Relaxed surfaces of Y3Al5O12 (Ia-3d)

Miller indices refer to the conventional cell with roughly a = 12.0 Å. A slab's termination, or an adsorbate's site, needn't be the most stable one. Unless it was free, the lattice is the bulk crystal's, which may come from another functional.

A (100) slab (40 Al, 96 O and 24 Y atoms), relaxed in r2SCAN with the first 68 atoms held:
160
Lattice="12.0104 0 0 0 12.0104 0 0 0 27.3104" pbc="T T F"
O 3.371 1.214 11.549
O 8.639 4.791 11.549
O 2.634 7.219 11.549
O 9.376 10.797 11.549
O 7.219 2.397 11.785
O 4.791 3.608 11.785
O 10.797 8.403 11.785
O 1.214 9.613 11.785
Y 1.501 0 12.154
Al 4.504 0 12.154
Y 7.507 0 12.154
Al 10.509 0 12.154
Al 3.003 3.003 12.154
Al 9.008 3.003 12.154
Al 1.501 6.005 12.154
Y 4.504 6.005 12.154
Al 7.507 6.005 12.154
Y 10.509 6.005 12.154
Al 3.003 9.008 12.154
Al 9.008 9.008 12.154
O 1.214 2.397 12.522
O 10.797 3.608 12.522
O 4.791 8.403 12.522
O 7.219 9.613 12.522
O 9.376 1.214 12.759
O 2.634 4.791 12.759
O 8.639 7.219 12.759
O 3.371 10.797 12.759
O 5.637 0.605 13.368
O 6.374 5.4 13.368
O 0.368 6.61 13.368
O 11.642 11.405 13.368
Al 0 3.003 13.655
Y 6.005 3.003 13.655
Y 0 9.008 13.655
Al 6.005 9.008 13.655
O 3.608 2.634 13.943
O 8.403 3.371 13.943
O 2.397 8.639 13.943
O 9.613 9.376 13.943
O 1.789 0.368 14.551
O 10.222 5.637 14.551
O 4.216 6.374 14.551
O 7.794 11.642 14.551
O 11.405 1.789 14.788
O 0.605 4.216 14.788
O 6.61 7.794 14.788
O 5.4 10.222 14.788
Al 0 0 15.157
Al 6.005 0 15.157
Al 3.003 1.501 15.157
Y 9.008 1.501 15.157
Y 3.003 4.504 15.157
Al 9.008 4.504 15.157
Al 0 6.005 15.157
Al 6.005 6.005 15.157
Al 3.003 7.507 15.157
Y 9.008 7.507 15.157
Y 3.003 10.509 15.157
Al 9.008 10.509 15.157
O 6.61 1.789 15.525
O 5.4 4.216 15.525
O 11.405 7.794 15.525
O 0.605 10.222 15.525
O 4.216 0.368 15.762
O 7.794 5.637 15.762
O 1.789 6.374 15.762
O 10.222 11.642 15.762
O 10.118 2.702 7.66
O 1.893 3.302 7.66
Al 0 3.002 7.84
Y 0 9.007 7.816
O 9.835 8.667 7.974
O 2.176 9.349 7.975
O 10.371 0.086 8.548
O 1.639 5.919 8.547
O 7.79 6.355 8.567
O 4.22 11.661 8.567
Al 9.412 1.532 8.845
Al 2.599 4.473 8.845
O 0.453 1.654 8.851
O 11.558 4.35 8.851
O 5.262 7.586 8.906
O 6.748 10.43 8.906
Y 3.119 7.493 9.116
Al 9.011 7.516 9.059
Al 3 10.5 9.06
Y 8.891 10.523 9.116
Al 5.955 0.043 9.236
O 7.863 0.683 9.22
Y 3.045 1.515 9.156
Y 8.964 4.491 9.157
O 4.147 5.323 9.221
Al 6.055 5.962 9.236
Al 11.973 0.024 9.377
Al 0.037 5.981 9.376
O 5.29 1.769 9.487
O 6.72 4.236 9.486
O 0.385 7.78 9.507
O 11.626 10.235 9.507
O 10.22 6.333 9.676
O 1.791 11.683 9.678
O 9.646 2.618 10.307
O 2.365 3.387 10.308
O 8.429 8.617 10.335
O 3.581 9.4 10.336
Y 6.006 9.007 10.42
Al 6.005 3.003 10.523
Y 0 3.003 10.701
Al 0 9.008 10.694
O 11.654 0.623 11.027
O 0.357 5.382 11.026
O 6.328 6.535 10.974
O 5.681 11.48 10.974
O 2.412 2.65 16.293
O 9.604 3.366 16.295
O 3.681 8.677 16.348
O 8.319 9.354 16.385
Al 6.003 3.005 16.638
Y 5.962 9.021 16.65
Al 11.961 9.019 16.737
O 0.481 0.536 16.94
Y 0.036 3.002 16.875
O 11.614 5.352 16.909
O 6.381 11.484 16.933
O 5.704 6.699 17
O 9.432 7.081 17.495
O 8.594 1.236 17.555
O 3.495 4.828 17.597
O 1.214 8.353 17.693
O 4.756 2.554 17.842
O 10.648 9.634 17.756
O 7.231 3.482 17.863
Al 9.151 8.794 17.914
O 2.755 10.685 17.871
Al 2.884 3.027 17.965
Al 9.175 2.982 17.972
Al 2.832 8.854 17.966
Y 4.519 0.083 18.144
Y 7.55 5.886 18.103
Al 7.42 0.186 18.205
Y 1.397 6.029 18.245
Al 4.537 6.081 18.24
Y 10.667 11.998 18.239
Al 1.522 0.024 18.33
Al 10.561 5.846 18.252
O 10.699 2.236 18.437
O 1.372 3.757 18.457
O 2.748 1.28 18.656
O 9.288 4.672 18.691
O 3.449 7.372 18.74
O 5.378 9.922 18.825
O 7.687 8.258 18.886
O 8.226 10.86 19.069
O 5.709 5.279 19.346
O 6.294 0.936 19.352
O 11.692 6.38 19.387
Al 6.963 9.727 19.38
O 0.302 11.602 19.424
Y 5.944 3.102 19.529

A (110) slab (40 Al, 96 O and 24 Y atoms), relaxed in r2SCAN:
160
Lattice="10.4013 0 0 -3.4671 9.8065 0 0 0 32.2853" pbc="T T F"
O 8.224 3.536 7.689
O 7.631 0.486 8.042
O 0.052 0.726 7.964
Al 7.274 2.199 7.973
O 4.914 5.163 8.125
O 1.176 9.434 8.244
O 3.34 2.424 8.384
Y 2.983 5.112 8.749
Al 2.81 9.265 8.722
Al 5.839 9.529 8.703
Y -0.784 4.678 8.806
O 3.346 7.636 8.84
O -1.369 8.478 8.763
Y 1.876 0.982 8.905
O 0.601 6.464 9.107
Al 0.302 8.235 9.097
O 6.205 7.813 9.151
O 6.194 2.553 9.292
O 1.11 3.732 9.261
Al 4.418 2.397 9.719
Y 6.082 4.971 9.769
Al -2.558 7.653 9.762
O 8.16 5.896 10.039
O 9.131 0.146 10.43
O 4.113 4.004 10.419
O 2.957 9.793 10.437
O -0.991 3.595 10.804
Y 4.226 7.895 10.845
Al 0.745 3.177 10.878
O 2.672 6.073 10.923
Al 1.025 6.544 10.867
O 0.687 8.297 10.947
O 4.018 1.241 10.99
Y 7.808 1.785 11
O 1.045 1.456 11.084
O -2.359 8.543 11.236
O 5.134 5.996 11.709
Al 5.172 0.006 11.807
O 7.059 3.853 11.769
Al 10.372 0.014 11.895
Al 8.621 4.899 11.949
Al 3.536 4.831 11.973
O -0.144 5.911 12.002
O 1.821 3.817 12.127
O 6.363 1.373 12.632
O 5.714 8.476 12.636
O 2.848 8.489 12.711
O 9.227 1.31 12.762
Y 2.595 1.786 12.837
O 7.781 6.267 12.895
Y -0.901 7.989 12.853
Al 6.061 3.078 13
O 4.357 3.498 12.984
Al 6.086 6.786 12.962
O 4.021 0.025 13.339
O -2.295 9.802 13.426
O -1.256 4.106 13.584
O 3.019 5.66 13.619
Al 2.593 7.327 14.018
Y 4.32 9.782 14.025
Al 9.527 2.45 14.072
Y 0.882 4.869 14.072
O 0.898 7.131 14.441
O 0.807 2.634 14.517
O 5.671 6.278 14.608
O 6.473 3.531 14.65
Al 4.319 0.581 15.017
O 3.303 2.02 15.095
Y 4.317 4.254 15.126
Y 7.795 5.515 15.089
O -1.598 7.74 15.063
Al -2.595 9.202 15.059
O 8.513 1.754 15.328
O 3.597 8.018 15.295
O 6.016 0.885 15.438
O 6.102 8.909 15.446
O 2.204 4.279 16.027
O -0.479 5.477 15.963
Al -0.004 7.327 16.123
Al 5.197 7.342 16.127
Al 1.729 2.424 16.162
Al 6.931 2.439 16.159
O 1.255 0.573 16.322
O 0.47 9.182 16.258
O 7.835 4.006 16.84
O 4.282 5.788 16.847
O 5.331 3.115 16.99
O 6.779 6.657 16.958
Y 9.529 0.611 17.197
O 0.136 2.836 17.222
Al -0.862 4.299 17.227
O 1.57 6.924 17.19
Y 2.584 9.158 17.16
Al 2.586 5.484 17.268
O 4.74 8.434 17.635
O 7.405 1.375 17.677
O 2.631 2.228 17.845
O -0.926 7.537 17.768
Al 7.794 7.353 18.213
Y -0.851 9.772 18.213
Al 4.327 2.424 18.268
Y 6.054 4.879 18.26
O 4.753 0.756 18.667
O -2.989 9.009 18.701
O -0.561 4.898 18.86
O 2.288 4.928 18.947
Al 7.82 1.883 19.324
Al 4.327 7.981 19.285
O 2.624 8.401 19.302
O 9.514 1.364 19.39
Y 0.833 3.086 19.432
Y 0.862 6.69 19.448
O 7.493 6.213 19.523
O 4.581 3.586 19.574
O 7.447 3.573 19.649
O 4.63 6.276 19.653
O 0.088 8.72 20.158
O 1.589 1.008 20.283
Al 1.803 9.734 20.312
Al 6.887 9.802 20.336
Al 8.639 4.917 20.39
Al 3.438 4.909 20.478
O 5.326 8.756 20.516
O 6.867 1.093 20.576
O -0.626 3.64 21.049
O -0.688 6.359 21.201
O 2.42 3.394 21.338
O 2.284 6.144 21.295
Y 6.075 6.688 21.285
O 4.406 1.17 21.362
Al 2.759 1.641 21.418
Y 5.959 2.992 21.441
Al -0.989 8.081 21.407
O -2.725 8.498 21.481
O 4.69 4.889 21.848
O 7.397 5.049 21.855
O 2.379 8.907 21.866
O 9.893 0.993 22.246
Y 7.816 0.067 22.516
Al -0.824 2.749 22.523
Al 2.684 7.3 22.566
O 4.461 7.456 22.993
O -0.623 8.635 23.024
O 7.938 2.91 23.135
O 2.334 1.56 23.179
Al 2.036 3.332 23.188
O 5.08 2.733 23.445
Y 0.143 5.885 23.38
Y 4.716 0.208 23.536
O 0.365 3.575 23.523
Y -2.517 9.581 23.479
Al 4.543 4.362 23.563
Al 7.573 4.626 23.583
O 1.607 7.328 23.901
O 2.91 4.531 24.041
O 6.648 0.26 24.161
O 5.897 5.39 24.243
O -1.681 5.63 24.322
Al 5.54 7.103 24.313
O 6.49 8.439 24.597

A (100) slab (40 Al, 96 O and 24 Y atoms), relaxed in r2SCAN with the first 68 atoms held:
160
Lattice="12.0104 0 0 0 12.0104 0 0 0 27.0229" pbc="T T F"
O 8.639 1.214 11.549
O 3.371 4.791 11.549
O 9.376 7.219 11.549
O 2.634 10.797 11.549
O 4.791 2.397 11.785
O 7.219 3.608 11.785
O 1.214 8.403 11.785
O 10.797 9.613 11.785
Al 1.501 0 12.154
Y 4.504 0 12.154
Al 7.507 0 12.154
Y 10.509 0 12.154
Al 3.003 3.003 12.154
Al 9.008 3.003 12.154
Y 1.501 6.005 12.154
Al 4.504 6.005 12.154
Y 7.507 6.005 12.154
Al 10.509 6.005 12.154
Al 3.003 9.008 12.154
Al 9.008 9.008 12.154
O 10.797 2.397 12.522
O 1.214 3.608 12.522
O 7.219 8.403 12.522
O 4.791 9.613 12.522
O 2.634 1.214 12.759
O 9.376 4.791 12.759
O 3.371 7.219 12.759
O 8.639 10.797 12.759
O 6.374 0.605 13.368
O 5.637 5.4 13.368
O 11.642 6.61 13.368
O 0.368 11.405 13.368
Al 0 3.003 13.655
Y 6.005 3.003 13.655
Y 0 9.008 13.655
Al 6.005 9.008 13.655
O 8.403 2.634 13.943
O 3.608 3.371 13.943
O 9.613 8.639 13.943
O 2.397 9.376 13.943
O 10.222 0.368 14.551
O 1.789 5.637 14.551
O 7.794 6.374 14.551
O 4.216 11.642 14.551
O 0.605 1.789 14.788
O 11.405 4.216 14.788
O 5.4 7.794 14.788
O 6.61 10.222 14.788
Al 0 0 15.157
Al 6.005 0 15.157
Y 3.003 1.501 15.157
Al 9.008 1.501 15.157
Al 3.003 4.504 15.157
Y 9.008 4.504 15.157
Al 0 6.005 15.157
Al 6.005 6.005 15.157
Y 3.003 7.507 15.157
Al 9.008 7.507 15.157
Al 3.003 10.509 15.157
Y 9.008 10.509 15.157
O 5.4 1.789 15.525
O 6.61 4.216 15.525
O 0.605 7.794 15.525
O 11.405 10.222 15.525
O 7.794 0.368 15.762
O 4.216 5.637 15.762
O 10.222 6.374 15.762
O 1.789 11.642 15.762
Al 0 3.003 7.443
Al 6.005 9.008 7.443
Y 6.005 3.003 7.772
Y 0 9.008 7.772
O 3.835 2.662 7.961
O 8.176 3.344 7.961
O 2.17 8.667 7.961
O 9.84 9.349 7.961
O 1.757 0.33 8.583
O 10.253 5.675 8.583
O 4.248 6.335 8.583
O 7.763 11.68 8.583
O 11.391 1.788 8.704
O 0.619 4.217 8.704
O 6.624 7.794 8.704
O 5.386 10.222 8.704
Al 3.028 1.495 9.04
Al 8.982 4.51 9.04
Al 2.977 7.5 9.04
Al 9.033 10.515 9.04
Y 8.959 1.529 9.224
Y 3.051 4.476 9.224
Y 9.056 7.534 9.224
Y 2.954 10.481 9.224
Al 0.058 0.162 9.293
Al 11.953 5.843 9.293
Al 5.947 6.168 9.293
Al 6.063 11.848 9.293
O 6.474 1.739 9.438
O 5.537 4.266 9.438
O 11.542 7.745 9.438
O 0.468 10.271 9.438
O 4.255 0.319 9.573
O 7.755 5.687 9.573
O 1.75 6.324 9.573
O 10.26 11.692 9.573
O 2.419 2.61 10.298
O 9.591 3.396 10.298
O 3.586 8.615 10.298
O 8.424 9.401 10.298
Y 0 3.003 10.68
Al 6.005 3.003 10.684
Al 0 9.008 10.684
Y 6.005 9.008 10.68
O 0.373 0.654 10.963
O 11.638 5.351 10.963
O 5.632 6.659 10.963
O 6.378 11.357 10.963
O 9.675 2.656 16.252
O 2.335 3.349 16.252
O 8.34 8.662 16.252
O 3.67 9.354 16.252
Al 6.005 3.003 16.764
Al 0 9.008 16.764
O 11.626 0.606 16.891
Y 0 3.003 16.886
O 0.384 5.4 16.891
O 6.389 6.611 16.891
Y 6.005 9.008 16.886
O 5.621 11.405 16.891
O 3.446 1.236 17.518
O 8.565 4.769 17.518
O 2.56 7.242 17.518
O 9.451 10.774 17.518
O 7.321 2.392 17.694
O 4.689 3.613 17.694
O 10.694 8.398 17.694
O 1.316 9.618 17.694
Al 9.027 2.943 17.958
Al 2.983 3.062 17.958
Al 8.988 8.949 17.958
Al 3.022 9.067 17.958
Al 10.526 0.042 18.182
Y 7.468 0.115 18.222
Y 4.543 5.891 18.222
Al 1.485 5.963 18.182
Al 7.49 6.047 18.182
Y 10.548 6.12 18.222
Y 1.463 11.896 18.222
Al 4.52 11.969 18.182
O 1.425 2.223 18.435
O 10.585 3.782 18.435
O 4.58 8.229 18.435
O 7.43 9.787 18.435
O 9.38 1.274 18.635
O 2.631 4.731 18.635
O 8.636 7.279 18.635
O 3.374 10.737 18.635
O 5.689 0.484 19.339
O 6.321 5.521 19.339
O 0.316 6.49 19.339
O 11.695 11.526 19.339
